Relaxed surfaces of Ra3AcRhO6 (R-3c)

Miller indices refer to the conventional cell with roughly a = 10.7 Å, c = 12.3 Å. A slab's termination, or an adsorbate's site, needn't be the most stable one. Unless it was free, the lattice is the bulk crystal's, which may come from another functional.

A (11-20) slab (4 Ac, 24 O, 12 Ra and 4 Rh atoms), relaxed in r2SCAN:
44
Lattice="7.3915 0 0 -0.5652 10.2358 0 0 0 25.1888" pbc="T T F"
Ra 1.161 0.618 8.123
Ra 2.252 4.5 8.123
O 0.273 6.312 8.314
O 2.575 9.041 8.314
Ra 5.12 7.677 8.583
O 3.154 1.88 8.983
O 0.259 3.238 8.983
O 5.854 0.094 9.301
O 4.95 5.024 9.301
Ac 5.402 2.559 9.678
Rh 7.036 5.128 9.941
Rh 3.203 10.226 9.941
Ac 1.424 7.677 9.951
O 1.696 5.262 10.599
O 1.152 10.091 10.599
O 6.585 6.959 10.918
O 3.655 8.395 10.918
Ra 1.707 2.559 11.453
O 4.364 1.202 11.587
O 6.441 3.916 11.587
Ra 4.252 5.744 11.902
Ra 5.987 9.609 11.902
Ra 0.556 5.744 13.286
Ra 2.292 9.609 13.286
O 0.668 1.202 13.602
O 2.745 3.916 13.602
Ra 5.402 2.559 13.736
O 2.889 6.959 14.27
O -0.041 8.395 14.27
O 5.392 5.262 14.59
O 4.848 10.091 14.59
Rh 3.341 5.128 15.248
Ac 5.12 7.677 15.238
Rh -0.493 10.226 15.248
Ac 1.707 2.559 15.511
O 2.159 0.094 15.888
O 1.255 5.024 15.888
O 6.85 1.88 16.205
O 3.955 3.238 16.205
Ra 1.424 7.677 16.606
O 3.968 6.312 16.874
O 6.271 9.041 16.874
Ra 4.857 0.618 17.066
Ra 5.948 4.5 17.066

A (02-21) slab (12 Ac, 72 O, 36 Ra and 12 Rh atoms), relaxed in r2SCAN:
132
Lattice="10.2514 0 0 -0.8151 18.2022 0 0 0 28.9585" pbc="T T F"
Ra 2.763 9.702 7.928
Ra 7.965 1.226 8.136
O 1.892 12.536 8.288
O 4.998 10.583 8.486
Rh 0.206 11.886 8.509
O 0.341 1.538 8.59
O -0.375 10.027 8.658
O 5.116 0.65 8.849
Ac 2.825 1.655 8.925
Ac 7.329 10.628 8.862
O 8.569 17.012 9.112
O 3.912 7.769 9.181
Ra 3.848 16.43 9.189
O 7.394 3.551 9.278
Ra 9.385 7.351 9.369
O 6.929 8.436 9.642
O 1.369 17.543 9.598
O 8.963 12.366 9.653
Ra 5.701 5.553 9.902
Ra 0.16 15.19 9.898
O 3.851 3.483 9.979
Rh 0.29 0.184 10.152
Ra 9.805 3.588 10.241
Rh 5.008 9.243 10.188
Ra 4.134 12.631 10.153
O 5.77 14.786 10.527
O 0.992 5.855 10.604
O 3.093 10.054 10.7
O 8.673 0.993 10.778
Ra 5.928 2.015 11.144
O 6.213 10.802 11.053
Ac 7.158 16.791 11.069
O 1.497 1.589 11.151
Ac 2.56 7.603 11.217
O 2.802 15.007 11.235
O 8.4 6.085 11.368
Ra 0.45 10.943 11.484
O 0.113 8.293 11.739
O 4.773 17.287 11.657
O -0.669 16.992 11.801
O 4.903 8.039 11.926
Ra 7.427 13.009 12.2
Ra 2.684 3.858 12.293
Rh 4.708 15.286 12.285
Rh -0.009 6.293 12.404
Ra 7.534 8.558 12.43
Ra 2.066 17.693 12.358
O 5.359 4.501 12.726
O -0.143 13.511 12.674
O 4.619 13.215 12.913
O -0.11 4.214 12.997
O 6.572 15.594 13.246
Ac 2.221 13.858 13.339
Ra 9.832 1.384 13.4
Ac 7.738 4.758 13.354
O 1.867 6.588 13.41
O 4.226 1.71 13.485
Ra 4.313 10.461 13.468
O 8.942 10.798 13.509
O 7.178 2.379 13.821
O 1.682 11.471 13.929
O 3.622 15.786 14.065
O 9.128 6.737 14.167
Ra 9.203 15.811 14.313
Rh 5.329 3.24 14.479
Ra 4.492 6.643 14.49
Rh -0.204 12.341 14.479
Ra 5.352 18.039 14.468
Ra 0.641 8.871 14.646
O 0.716 17.945 14.791
O 6.222 8.897 14.893
O 8.162 13.211 15.029
O 3.481 4.102 15.137
O 0.902 13.884 15.449
O 6.433 4.77 15.474
Ra 5.531 14.222 15.49
O 7.977 18.095 15.548
Ac 2.921 1.723 15.605
Ra 0.827 5.096 15.559
Ac 7.623 10.824 15.619
O 3.272 9.089 15.712
O 0.518 2.266 15.961
O 5.225 11.468 16.045
O 5.3 1.979 16.232
O -0.264 11.172 16.285
Ra 2.31 16.125 16.529
Rh 0.417 0.188 16.554
Ra 7.778 6.99 16.6
Ra 7.974 2.622 16.665
Rh 5.136 9.397 16.673
Ra 2.417 11.673 16.758
O 4.94 16.644 17.032
O 0.261 7.69 17.157
O -0.52 16.39 17.22
O 5.071 7.395 17.302
Ra 9.393 13.739 17.475
O 2.259 0.395 17.59
O 7.042 9.675 17.724
Ac 7.284 17.08 17.742
Ra 4.731 4.465 17.815
O 9.162 4.891 17.807
Ac 2.686 7.892 17.89
O 3.63 13.881 17.906
O 1.986 5.488 18.18
O 6.751 14.629 18.259
O 9.667 0.625 18.355
O 4.074 9.897 18.431
Ra 0.854 2.893 18.717
Rh 0.118 6.296 18.807
Ra 5.71 12.051 18.806
Rh 4.836 15.439 18.77
O 6.808 2.997 18.979
Ra 4.958 0.927 19.057
Ra 9.684 9.492 19.06
O 0.881 12.317 19.305
O 2.915 16.247 19.316
O 8.475 7.139 19.36
Ra 0.459 17.332 19.589
O 3.265 2.929 19.681
O 1.275 7.67 19.847
Ra 5.996 8.252 19.77
O 5.932 16.913 19.777
Ac 7.834 4.825 20.033
O 5.543 5.831 20.109
Ac 2.515 14.055 20.097
O -0.032 14.655 20.3
O 0.067 4.942 20.368
Rh 9.638 12.796 20.45
O 4.846 14.1 20.472
O 7.952 12.147 20.67
Ra 2.694 5.254 20.822
Ra 7.08 14.981 21.031

A (10-11) slab (8 Ac, 48 O, 24 Ra and 8 Rh atoms), relaxed in r2SCAN:
88
Lattice="7.3915 0 0 0.5652 14.7722 0 0 0 30.6805" pbc="T T F"
O 3.126 13.428 8.179
Rh 4.025 11.864 8.358
O 5.834 11.505 8.665
Ra 1.839 8.476 8.815
O 4.052 7.576 8.878
Ra 1.47 0.999 8.994
O 6.123 3.99 9.009
Ac 5.294 2.019 9.643
Ac 5.625 9.091 9.613
O 7.051 7.155 9.725
O 3.361 10.657 9.681
O 7.096 14.606 9.708
Ra 0.84 12.218 9.814
Ra 0.891 4.75 9.926
O 3.076 2.838 10.023
Ra 4.67 5.72 10.545
O 7.434 2.215 11.046
O 0.438 9.67 10.974
Ra 4.82 13.334 10.961
O 2.034 7.094 11.3
O 2.234 14.397 11.267
Rh 7.051 0.286 11.691
Rh 7.451 7.687 11.674
O 5.4 8.344 11.927
O 5.074 0.97 11.985
O 7.011 5.668 12.278
O 7.176 13.011 12.269
Ra 2.844 9.533 12.508
Ra 2.559 2.16 12.581
O 3.875 4.646 13.346
O 4.119 12.08 13.276
Ra 6.247 3.185 13.45
Ra 6.523 10.503 13.45
Ac 1.767 5.93 13.511
Ac 1.935 13.264 13.511
O 0.237 0.711 13.719
O 0.601 8.133 13.729
Ra 5.424 6.884 14.411
Ra 5.685 14.284 14.52
O 1.402 3.781 14.739
O 1.67 11.128 14.702
O 4.224 9.478 14.948
O 3.988 2.081 15.02
Rh 3.684 11.52 15.312
Rh 3.425 4.134 15.369
O 2.885 6.175 15.733
O 3.121 13.572 15.661
O 5.707 11.872 15.941
O 5.439 4.525 15.978
Ra 1.424 1.369 16.16
Ra 1.685 8.769 16.269
O 6.307 0.17 16.962
O 6.508 7.521 16.952
Ac 5.174 2.389 17.17
Ra 0.586 5.15 17.231
Ac 5.342 9.723 17.169
Ra 0.862 12.468 17.231
O 3.234 11.007 17.335
O 2.989 3.574 17.404
Ra 4.55 13.494 18.099
Ra 4.265 6.121 18.172
O 7.324 2.642 18.411
O 7.49 9.985 18.402
O 2.035 14.683 18.696
O 1.709 7.309 18.754
Rh 6.885 0.595 18.99
Rh 7.05 7.966 19.006
O 4.874 1.256 19.413
O 5.075 8.559 19.381
O 7.067 13.439 19.634
Ra 2.288 2.32 19.719
O 6.671 5.983 19.706
Ra 2.438 9.933 20.135
O 4.033 12.815 20.658
Ra 6.218 10.903 20.755
Ra 6.269 3.436 20.867
O 7.405 1.047 20.972
O 3.748 4.996 21
O 7.45 8.499 20.956
Ac 1.815 13.634 21.038
Ac 1.484 6.562 21.067
O 0.986 11.663 21.672
Ra 5.639 14.654 21.686
O 3.057 8.077 21.802
Ra 5.27 7.177 21.866
O 1.274 4.149 22.016
Rh 3.084 3.789 22.322
O 3.983 2.225 22.502

A (12-32) slab (8 Ac, 48 O, 24 Ra and 8 Rh atoms), relaxed in r2SCAN:
88
Lattice="10.2514 0 0 -0.4076 12.9582 0 0 0 28.0526" pbc="T T F"
Ac 7.138 7.665 7.81
O 9.227 6.861 8.324
O 8.15 9.754 8.272
Ra 9.877 11.671 8.401
Ra 1.445 6.356 8.597
O 5.372 6.413 8.556
O 0.942 9.193 8.679
O 0.333 3.875 9.221
Ra 5.329 3.933 9.157
O 7.764 2.866 9.393
Rh 9.396 8.57 9.553
Rh 9.492 1.964 9.678
O 1.28 0.73 9.872
O 8.555 0.168 10.003
Ra 3.45 12.731 10.139
O 7.502 7.921 10.256
Ra 6.803 10.694 10.398
Ra 8.71 5.207 10.524
O 4.11 10.089 10.516
Ac 1.855 2.967 10.807
O 9.578 10.244 10.835
O 3.225 5.07 10.863
O 0.355 7.384 10.865
Ac 1.738 9.482 10.944
O 4.259 2.241 11.15
Ra 4.96 7.283 11.154
O 6.127 4.632 11.546
O 9.757 2.407 11.603
Ra 6.987 1.751 11.77
O 2.303 11.594 12.244
O 5.192 12.334 12.17
Ra -0.357 12.611 12.204
Rh 4.29 4.014 12.407
Rh 4.128 10.544 12.592
O 5.994 9.517 12.879
Ra 8.635 8.399 12.958
O 2.984 8.773 12.991
Ra 1.65 6.206 13.138
O 2.417 3.404 13.238
O 9.161 5.57 13.384
O 4.388 5.752 13.647
Ra 3.655 0.816 13.791
O 5.397 2.989 13.939
Ac 6.773 5.051 13.901
O 8.35 0.692 14.114
Ac 6.567 11.589 14.152
Ra 10.092 2.866 14.262
O 8.951 10.887 14.406
O 4.178 11.069 14.669
O 1.078 0.278 14.814
Ra 1.438 10.434 14.915
O 0.104 7.866 15.061
Ra 4.704 8.24 15.094
O 7.346 7.122 15.174
Rh 9.211 6.096 15.46
Rh 9.049 12.626 15.645
Ra 3.445 4.028 15.849
O 0.785 5.046 15.809
O 8.147 4.306 15.883
Ra 6.76 1.93 16.283
O 3.99 1.274 16.45
O 7.212 12.008 16.506
O 9.487 1.441 16.902
Ra 8.379 9.356 16.899
Ac 1.35 7.158 17.108
Ac 1.641 0.714 17.246
O 3.761 6.396 17.218
O 2.733 9.255 17.187
O -0.137 11.569 17.189
O 9.229 6.551 17.537
Ra 4.629 11.433 17.529
Ra 6.536 5.945 17.655
O 5.838 8.718 17.797
Ra 9.889 3.909 17.914
O 5.192 3.514 18.049
O 2.216 2.951 18.181
Rh 4.255 1.718 18.375
Rh 3.944 8.07 18.499
O 5.983 0.816 18.66
O 2.755 12.765 18.832
Ra 8.01 12.707 18.896
O 2.146 7.446 19.374
O 7.967 10.226 19.497
Ra 1.643 10.284 19.455
Ra 3.462 4.969 19.651
O 4.112 9.779 19.728
O 5.189 6.885 19.781
Ac 6.202 8.975 20.242

A (11-23) slab (8 Ac, 48 O, 24 Ra and 8 Rh atoms), relaxed in r2SCAN with the first 31 atoms held:
88
Lattice="7.3915 0 0 0.2826 16.7764 0 0 0 28.5626" pbc="T T F"
O 1.394 7.97 12.051
O 6.655 1.985 12.259
O 0.276 4.791 12.448
Rh 3.413 8.582 12.443
O 6.55 12.373 12.438
O 7.563 15.18 12.628
O 5.433 9.194 12.836
O 3.972 6.593 13.026
Ac 1.424 2.73 13.256
O 3.584 1.544 13.634
Ra 5.12 4.046 13.677
Ra 0.569 10.257 13.677
O 1.737 12.928 14.032
Ra 2.561 15.734 14.037
Ra 4.265 11.574 14.099
Rh 7.109 13.654 14.068
O 5.089 14.38 14.104
Ra 5.974 0.274 14.459
Ra 1.424 6.485 14.459
O 2.959 8.987 14.502
Ac 5.12 7.801 14.88
O 2.572 3.938 15.11
O 1.111 1.337 15.3
O 6.655 12.128 15.508
Rh 3.131 1.949 15.693
O 6.268 5.74 15.687
O 0.276 14.934 15.698
O 7.28 8.547 15.877
O 5.15 2.561 16.085
O 3.972 16.737 16.275
Ac 1.424 12.873 16.505
Ra 1.725 2.65 8.113
Ra 6.918 13.669 8.197
O 3.453 4.416 8.256
Ac 5.679 4.392 8.344
O 2.784 0.323 8.808
O 1.717 14.676 9.026
O 6.593 2.36 9.172
Rh 3.602 15.275 9.34
O 0.271 4.978 9.501
O 7.018 8.65 9.499
O 0.415 11.64 9.51
O 5.672 15.784 9.593
O 4.36 13.311 9.684
Ac 1.65 9.45 9.86
Ra 0.495 0.086 10.38
Ra 5.398 10.577 10.369
O 3.778 8.191 10.48
Ra 2.616 5.609 10.645
Ra 4.346 1.485 10.706
O 5.227 4.281 10.71
O 1.751 2.735 10.784
Rh 7.161 3.52 10.843
Ra 6.295 6.933 11.237
Ra 1.829 13.031 11.219
O 3.278 15.653 11.272
Ac 5.446 14.388 11.63
O 2.807 10.491 11.873
Ra 0.284 3.62 16.869
O 3.623 11.747 16.868
Ra 5.091 14.201 16.872
Rh 6.768 7.007 17.3
O 4.768 7.76 17.361
Ra 2.193 9.031 17.374
Ra 3.927 4.905 17.462
O 1.333 6.269 17.453
Ra 1.455 16.567 17.573
O 2.753 2.286 17.85
Ra 6.041 10.415 17.788
Ac 4.959 1.168 18.208
O 2.536 14.008 18.437
O 1.172 11.405 18.458
O 6.281 5.52 18.663
O 7.199 1.923 18.801
Rh 3.241 11.915 18.833
O 6.337 15.605 18.767
O 7.317 8.201 18.972
O 5.104 12.634 19.328
O 3.756 10.114 19.397
Ac 0.851 6.196 19.798
O 3.061 5.836 19.949
Ra 4.773 7.734 19.994
Ra 7.478 13.42 20.063
O 4.168 0.325 20.409
Ra 1.707 1.77 20.432
Rh 6.488 16.393 20.555
Ra 3.656 14.727 20.682
O 1.053 16.026 20.771

A (01-12) slab (6 Ac, 36 O, 18 Ra and 6 Rh atoms), relaxed in r2SCAN:
66
Lattice="7.3915 0 0 0 10.6511 0 0 0 31.2737" pbc="T T F"
Ac 2.132 10.627 7.993
Ra 1.081 4.248 8.064
O 3.886 9.511 8.686
O 0.351 6.465 8.813
O 2.717 1.697 9.23
O 6.636 3.704 9.463
Ra 6.241 8.507 9.778
Ra 2.677 7.256 9.972
O 1.399 9.929 10.036
O 5.149 6.125 10.46
Rh 3.446 10.637 10.534
O 1.749 4.624 10.583
Rh 7.114 5.41 10.564
O 5.381 0.662 10.789
Ra 4.364 3.408 10.786
Ra 0.492 1.919 11.135
O 0.328 7.115 11.744
O 3.94 8.983 11.674
O 2.909 0.982 12.27
O 6.672 4.324 12.365
Ac 1.488 5.286 13.022
Ac 5.08 0.021 13.131
Ra 5.164 6.682 13.127
Ra 1.375 9.257 13.107
O 7.265 0.998 13.79
O 3.611 4.3 13.816
O 2.581 7.034 14.453
O 6.243 8.941 14.498
Ra 2.272 2.004 14.942
Ra 5.963 3.381 14.939
O 1.115 4.633 15.388
O 4.805 0.722 15.5
Rh 6.826 0 15.637
Rh 3.131 5.326 15.637
O 1.456 9.929 15.773
O 5.146 6.018 15.886
Ra 0.298 7.27 16.334
Ra 3.989 8.647 16.331
O 0.018 1.71 16.776
O 3.68 3.617 16.821
O 2.65 6.351 17.458
O 6.388 9.653 17.483
Ra 1.097 3.969 18.147
Ac 1.181 10.63 18.143
Ra 4.886 1.394 18.166
Ac 4.773 5.365 18.252
O 6.981 6.327 18.909
O 3.352 9.669 19.004
O 5.933 3.536 19.53
O 2.321 1.668 19.6
Ra 5.769 8.732 20.139
Ra 1.897 7.243 20.488
O 0.88 9.989 20.485
Rh 2.815 0.014 20.74
Rh 6.539 5.241 20.71
O 4.512 6.027 20.691
O 1.112 4.526 20.814
O 4.862 0.722 21.238
Ra 3.584 3.395 21.301
Ra 0.02 2.144 21.496
O 7.017 6.947 21.81
O 3.544 8.954 22.044
O 5.91 4.186 22.461
O 2.375 1.14 22.588
Ra 5.18 6.403 23.21
Ac 4.129 0.024 23.281

A (12-32) slab (8 Ac, 48 O, 24 Ra and 8 Rh atoms), relaxed in r2SCAN with the first 34 atoms held:
88
Lattice="10.2514 0 0 -0.4076 12.9582 0 0 0 28.2309" pbc="T T F"
O 2.978 8.743 11.926
Ra 1.646 6.216 12.189
O 2.452 3.396 12.326
O 9.157 5.554 12.427
Ra 3.694 0.767 12.641
O 4.386 5.761 12.725
O 5.44 2.973 12.948
O 8.307 0.709 13.004
Ac 6.772 5.08 12.976
Ac 6.568 11.559 12.976
O 8.953 10.878 13.227
Ra 10.053 2.914 13.312
O 4.182 11.085 13.526
O 1.044 0.285 13.626
Ra 1.442 10.423 13.764
O 0.11 7.896 14.026
Ra 4.723 8.257 14.099
O 7.373 7.165 14.205
Rh 9.233 6.131 14.493
Rh 9.029 12.61 14.493
O 0.84 5.097 14.781
Ra 3.491 4.005 14.886
O 8.104 4.366 14.959
Ra 6.772 1.839 15.222
O 7.17 11.977 15.359
O 4.031 1.177 15.46
Ra 8.412 9.348 15.674
O 9.512 1.384 15.759
Ac 1.646 0.703 16.009
Ac 1.442 7.182 16.009
O 2.774 9.289 16.037
O -0.094 11.553 15.982
O 3.827 6.501 16.26
Ra 4.519 11.495 16.345
O 10.023 3.298 7.878
O 7.302 7.734 8.542
O 8.314 0.409 8.89
Rh 9.251 2.006 8.897
Rh 8.977 8.349 9.015
Ra 3.516 12.806 8.989
Ra 6.724 10.655 9.167
O 4.141 9.957 9.381
Ra 8.673 5.197 9.5
O 1.825 0.801 9.554
Ac 1.952 3.095 9.75
Ac 1.81 9.374 9.843
O 9.651 10.024 9.843
O 0.202 7.491 10.021
O 3.168 5.177 10.139
Ra 4.954 7.09 10.116
O 4.199 2.325 10.244
O 9.638 2.666 10.616
O 6.251 4.713 10.606
Ra 6.74 1.912 10.794
O 5.238 12.243 10.96
Ra -0.32 12.557 11.028
O 2.29 11.36 11.13
Rh 4.301 4.054 11.486
Rh 4.15 10.459 11.452
O 6.042 9.477 11.652
Ra 8.633 8.407 12.102
O 9.331 6.658 16.534
O 5.764 8.964 16.743
Ra 6.56 6.069 16.798
O 5.335 3.443 17.15
Ra 9.791 3.823 17.074
O 2.283 2.806 17.245
Rh 3.906 8.302 17.517
Rh 4.129 1.785 17.552
O 5.94 0.798 17.853
Ra 8.097 12.534 17.95
O 2.504 12.952 18.019
Ra 1.276 10.272 18.23
O 2.011 7.713 18.328
O 8.761 9.339 18.417
O 3.989 10.017 18.647
O 7.734 4.932 18.83
Ra 3.437 5.16 18.774
O 4.986 7.299 18.874
O 8.948 1.917 18.974
Ac 6.733 2.859 19.179
Ac 6.42 9.255 19.167
Ra 9.674 6.706 19.311
O 0.962 4.671 19.403
O 4.208 2.335 19.571
Ra 1.353 2.243 19.746
O 6.491 11.462 19.792
Ra 4.275 12.525 19.951

A (12-35) slab (12 Ac, 72 O, 36 Ra and 12 Rh atoms), relaxed in r2SCAN with the first 48 atoms held:
132
Lattice="7.3915 0 0 0.2826 27.1152 0 0 0 27.9074" pbc="T T F"
Ra 1.141 11.917 11.906
O 5.15 24.872 11.981
O 7.385 20.454 12.124
Ac 4.837 13.275 12.167
O 6.372 17.645 12.272
Ra 1.996 4.393 12.389
O 3.689 22.312 12.481
O 4.524 3.057 12.618
O 1.172 1.606 12.721
Rh 6.544 2.332 12.669
Ra 5.692 5.751 12.65
Ra 0.287 26.028 12.689
Ra 3.7 0.27 12.95
O 2.289 9.467 12.858
O 6.998 14.134 13.067
O 5.985 11.325 13.215
Ac 1.141 18.504 13.172
O 0.828 6.907 13.358
Ra 4.837 19.862 13.433
Rh 2.848 7.562 13.675
O 3.302 17.373 13.69
O 2.677 24.866 13.659
Ra 1.141 22.377 13.916
O 4.868 8.216 13.991
O 7.102 3.798 14.134
Ac 4.837 23.734 14.177
O 6.09 0.99 14.282
Ra 1.996 14.853 14.4
O 3.407 5.657 14.491
O 4.524 13.517 14.629
Ra 7.396 9.373 14.699
O 1.172 12.066 14.731
Rh 6.544 12.792 14.68
Ra 5.692 16.211 14.661
O 2.289 19.926 14.868
Ra 3.7 10.73 14.96
O 6.998 24.594 15.078
Ac 0.859 1.849 15.182
O 5.985 21.785 15.226
Ra 4.554 3.206 15.443
O 0.828 17.367 15.369
O 3.019 0.717 15.7
O 2.394 8.211 15.67
Rh 2.848 18.021 15.685
Ra 0.859 5.721 15.927
O 4.868 18.676 16.001
O 7.102 14.258 16.144
Ac 4.554 7.079 16.188
Ac 5.712 19.509 8.099
O 5.553 4.554 8.337
Ra 2.541 10.704 8.33
O 5.143 9.705 8.356
Rh 7 9.164 8.534
O 1.479 8.277 8.65
O 6.912 23.603 8.562
Ra 6.166 12.3 8.655
Ra 0.419 5.322 8.769
O 2.667 15.441 8.899
Ac 1.429 24.695 8.93
O 7.613 26.598 8.887
Ra 4.149 6.549 8.973
O 3.577 1.102 9.132
O 6.278 17.649 9.152
O 7.428 20.309 9.157
O 1.211 13.055 9.314
Ra 5.143 26.009 9.342
Rh 3.065 13.817 9.721
O 3.536 23.52 9.837
Ra 1.132 1.424 9.903
Ac 4.735 2.923 9.921
O 2.743 4.43 9.863
O 5.126 14.409 10.025
O 7.428 10.226 10.152
O 4.843 19.763 10.239
Ra 0.314 15.692 10.267
Ra 2.272 21.092 10.362
O 6.449 6.958 10.48
O 3.738 11.785 10.467
Ra 6.023 22.494 10.622
Ra 4.004 16.992 10.703
Rh 6.891 18.993 10.691
O 1.447 18.258 10.775
O 2.519 25.942 10.959
Ac 1.11 8.059 11.128
O 6.989 3.618 11.157
O 1.172 23.572 11.323
O 5.985 0.954 11.379
Ra 4.858 9.399 11.426
O 2.626 14.271 11.641
O 3.302 7.044 11.691
Rh 3.11 24.194 11.672
O 6.077 11.443 16.386
Ra 1.946 25.217 16.393
O 3.394 16.182 16.501
Ra 7.364 19.78 16.621
O 4.541 24.076 16.642
Rh 6.521 23.263 16.674
Ra 5.621 26.784 16.747
O 1.923 3.315 16.932
O 1.064 22.477 16.854
Ac 0.743 12.376 17.114
Ra 3.662 21.172 17.056
O 6.739 8.207 17.221
O 0.493 0.71 17.439
O 5.423 5.021 17.438
Ra 4.509 13.877 17.398
O 2.426 18.7 17.562
Rh 2.546 1.382 17.699
O 4.494 2.08 17.998
O 3.029 10.993 17.981
Ra 0.806 16.393 18.129
O 5.954 21.994 18.186
O 7.245 24.617 18.336
Ac 4.601 17.633 18.359
Rh 6.262 6.619 18.504
Ra 1.774 8.376 18.514
O 5.735 15.631 18.54
O 3.349 26.582 18.451
O 4.295 7.528 18.576
Ra 6.982 3.132 18.667
O 0.698 5.787 18.69
O 6.675 18.478 18.681
Ra 5.478 9.962 18.791
Ra 3.21 4.249 19.054
O 2.184 13.626 19.1
Ac 0.628 22.477 19.208
Ra 4.645 24.282 19.252
O 0.62 10.77 19.386
O 2.844 22.631 19.381
Rh 2.197 11.832 19.535
O 1.872 2.046 19.588
Ra 1.305 26.804 19.787

A (0001) slab (12 Ac, 72 O, 36 Ra and 12 Rh atoms), relaxed in r2SCAN with the first 46 atoms held:
132
Lattice="10.6511 0 0 0 18.4483 0 0 0 28.2232" pbc="T T F"
Rh 5.326 3.075 12.061
Rh 0 12.299 12.061
O 0.703 1.576 12.835
O 6.339 7.827 12.835
O 3.609 9.045 12.835
O 6.028 10.801 12.835
O 1.014 17.052 12.835
O 8.935 18.269 12.835
Ra 3.354 0.34 13.086
Ra 8.68 2.735 13.086
Ac 0 6.149 13.086
Ra 3.943 6.149 13.086
Ra 8.68 9.564 13.086
Ra 3.354 11.959 13.086
Ac 5.326 15.374 13.086
Ra 9.269 15.374 13.086
O 6.028 1.498 13.337
O 3.609 3.254 13.337
O 6.339 4.471 13.337
O 0.703 10.723 13.337
O 8.935 12.479 13.337
O 1.014 13.696 13.337
Rh 0 0 14.112
Rh 5.326 9.224 14.112
O 9.637 4.753 14.886
O 1.717 5.97 14.886
O 9.948 7.726 14.886
O 4.312 13.977 14.886
O 7.042 15.194 14.886
O 4.623 16.95 14.886
Ra 1.382 3.075 15.137
Ac 5.326 3.075 15.137
Ra 7.297 6.49 15.137
Ra 1.972 8.884 15.137
Ac 0 12.299 15.137
Ra 6.708 12.299 15.137
Ra 1.972 15.714 15.137
Ra 7.297 18.108 15.137
O 1.717 0.18 15.388
O 9.637 1.397 15.388
O 4.623 7.648 15.388
O 7.042 9.404 15.388
O 4.312 10.621 15.388
O 9.948 16.872 15.388
Rh 0 6.149 16.162
Rh 5.326 15.374 16.162
Ra 3.752 16.888 7.688
O 2.846 2.454 8.433
Rh 1.816 0.953 8.463
Ra 9.62 3.535 8.756
Ra 3.005 6.881 8.794
Ra 4.395 12.184 8.822
Ra 8.216 15.773 8.78
O 8.975 5.917 8.943
Ra 8.434 8.465 8.852
O 6.309 13.959 8.924
O 3.562 14.771 8.873
O 5.899 16.798 8.868
O 1.029 4.968 8.964
O 0.489 7.785 9.002
Ac 5.138 2.962 9.102
Ac 0.076 12.199 9.162
O 1.648 17.685 9.177
O 5.983 7.372 9.468
O 3.34 9.523 9.458
O 6.584 10.679 9.481
O 8.855 18.057 9.688
Rh 10.626 6.22 10.078
Rh 5.268 15.223 10.058
O 10.008 13.808 10.584
O 6.939 2.856 10.661
O 4.574 4.523 10.691
O 9.727 10.948 10.702
O 1.646 12.165 10.732
O 4.364 1.736 10.84
Ac 5.301 9.184 10.839
Ac 0.01 0.002 11.016
Ra 2.019 3.472 11.03
Ra 2.054 15.108 10.993
Ra 6.633 18.378 11.027
Ra 7.211 5.756 11.069
Ra 1.387 9.215 11.127
Ra 7.297 12.578 11.088
O 7.018 15.516 11.234
O 10.014 4.505 11.267
O 1.745 6.411 11.305
O 4.609 13.681 11.319
O 4.241 16.624 11.336
O 9.501 7.53 11.351
O 6.41 1.825 16.887
O 6.043 4.767 16.904
O 1.15 10.918 16.872
O 8.906 12.037 16.919
O 3.633 2.933 16.989
O 0.637 13.943 16.957
Ra 3.354 5.871 17.135
Ra 9.265 9.233 17.097
Ac 10.641 -0.002 17.207
Ra 4.018 0.071 17.197
Ra 8.597 3.34 17.231
Ra 3.44 12.693 17.154
Ra 8.632 14.976 17.193
Ac 5.35 9.264 17.384
O 6.287 16.712 17.383
O 9.005 6.284 17.491
O 0.924 7.5 17.522
O 6.077 13.926 17.533
O 0.643 4.64 17.639
O 3.712 15.592 17.562
Rh 0.025 12.228 18.145
Rh 5.383 3.225 18.165
O 1.796 0.391 18.536
O 4.067 7.77 18.742
O 7.311 8.925 18.765
O 4.668 11.076 18.755
O 9.003 0.763 19.046
Ac 10.575 6.25 19.061
Ac 5.513 15.487 19.122
O 10.162 10.663 19.221
O 7.089 3.677 19.35
O 4.342 4.489 19.299
O 1.676 12.531 19.28
O 9.622 13.48 19.259
O 4.752 1.651 19.355
Ra 2.435 2.675 19.443
Ra 6.256 6.264 19.401
Ra 2.217 9.983 19.371
Ra 7.646 11.567 19.429
Ra 1.031 14.913 19.468
O 7.805 15.995 19.79
Rh 8.836 17.495 19.761
Ra 6.9 1.561 20.535

A (01-12) slab (6 Ac, 36 O, 18 Ra and 6 Rh atoms), relaxed in r2SCAN with the first 26 atoms held:
66
Lattice="7.3915 0 0 0 10.6511 0 0 0 30.7764" pbc="T T F"
O 2.572 7.042 12.581
O 6.268 8.935 12.581
Ra 2.279 1.972 13.078
Ra 5.974 3.354 13.078
O 4.807 0.703 13.555
O 1.111 4.623 13.555
Rh 6.826 0 13.742
Rh 3.131 5.326 13.742
O 5.15 6.028 13.929
O 1.454 9.948 13.929
Ra 0.287 7.297 14.406
Ra 3.982 8.68 14.406
O 7.385 1.717 14.904
O 3.689 3.609 14.904
O 2.677 6.339 15.579
O 6.372 9.637 15.579
Ac 1.141 0 16.301
Ra 4.837 1.382 16.301
Ra 1.141 3.943 16.301
Ac 4.837 5.326 16.301
O 6.998 6.339 17.023
O 3.302 9.637 17.023
O 2.289 1.717 17.699
O 5.985 3.609 17.699
Ra 1.996 7.297 18.196
Ra 5.692 8.68 18.196
Ra 2.764 7.146 8.015
Ra 6.46 8.831 8.015
O 5.252 6.054 8.483
O 1.556 9.923 8.483
Rh 7.139 5.472 8.797
Rh 3.443 10.505 8.797
O 5.529 0.619 8.892
O 1.834 4.706 8.892
Ra 0.564 1.917 9.202
Ra 4.26 3.409 9.202
O 0.559 7.241 9.624
O 4.255 8.735 9.624
O 2.948 1.304 10.385
O 6.643 4.022 10.385
Ac 5.084 0.014 11.206
Ac 1.388 5.312 11.206
Ra 5.121 6.691 11.253
Ra 1.425 9.286 11.253
O 7.263 0.967 11.843
O 3.567 4.359 11.843
O 4.537 6.072 18.611
O 0.841 9.904 18.611
Rh 6.548 5.342 18.828
Rh 2.853 10.634 18.828
O 4.777 0.614 19.063
O 1.081 4.711 19.063
Ra 7.366 2.007 19.605
Ra 3.67 3.318 19.605
O 7.11 6.925 19.846
O 3.414 9.052 19.846
O 2.383 0.922 20.456
O 6.079 4.403 20.456
Ra 4.397 6.625 21.46
Ra 0.701 9.352 21.46
Ac 4.476 0.02 21.63
Ac 0.781 5.305 21.63
O 6.442 1.016 21.702
O 2.746 4.309 21.702
O 1.924 7.19 22.066
O 5.62 8.787 22.066
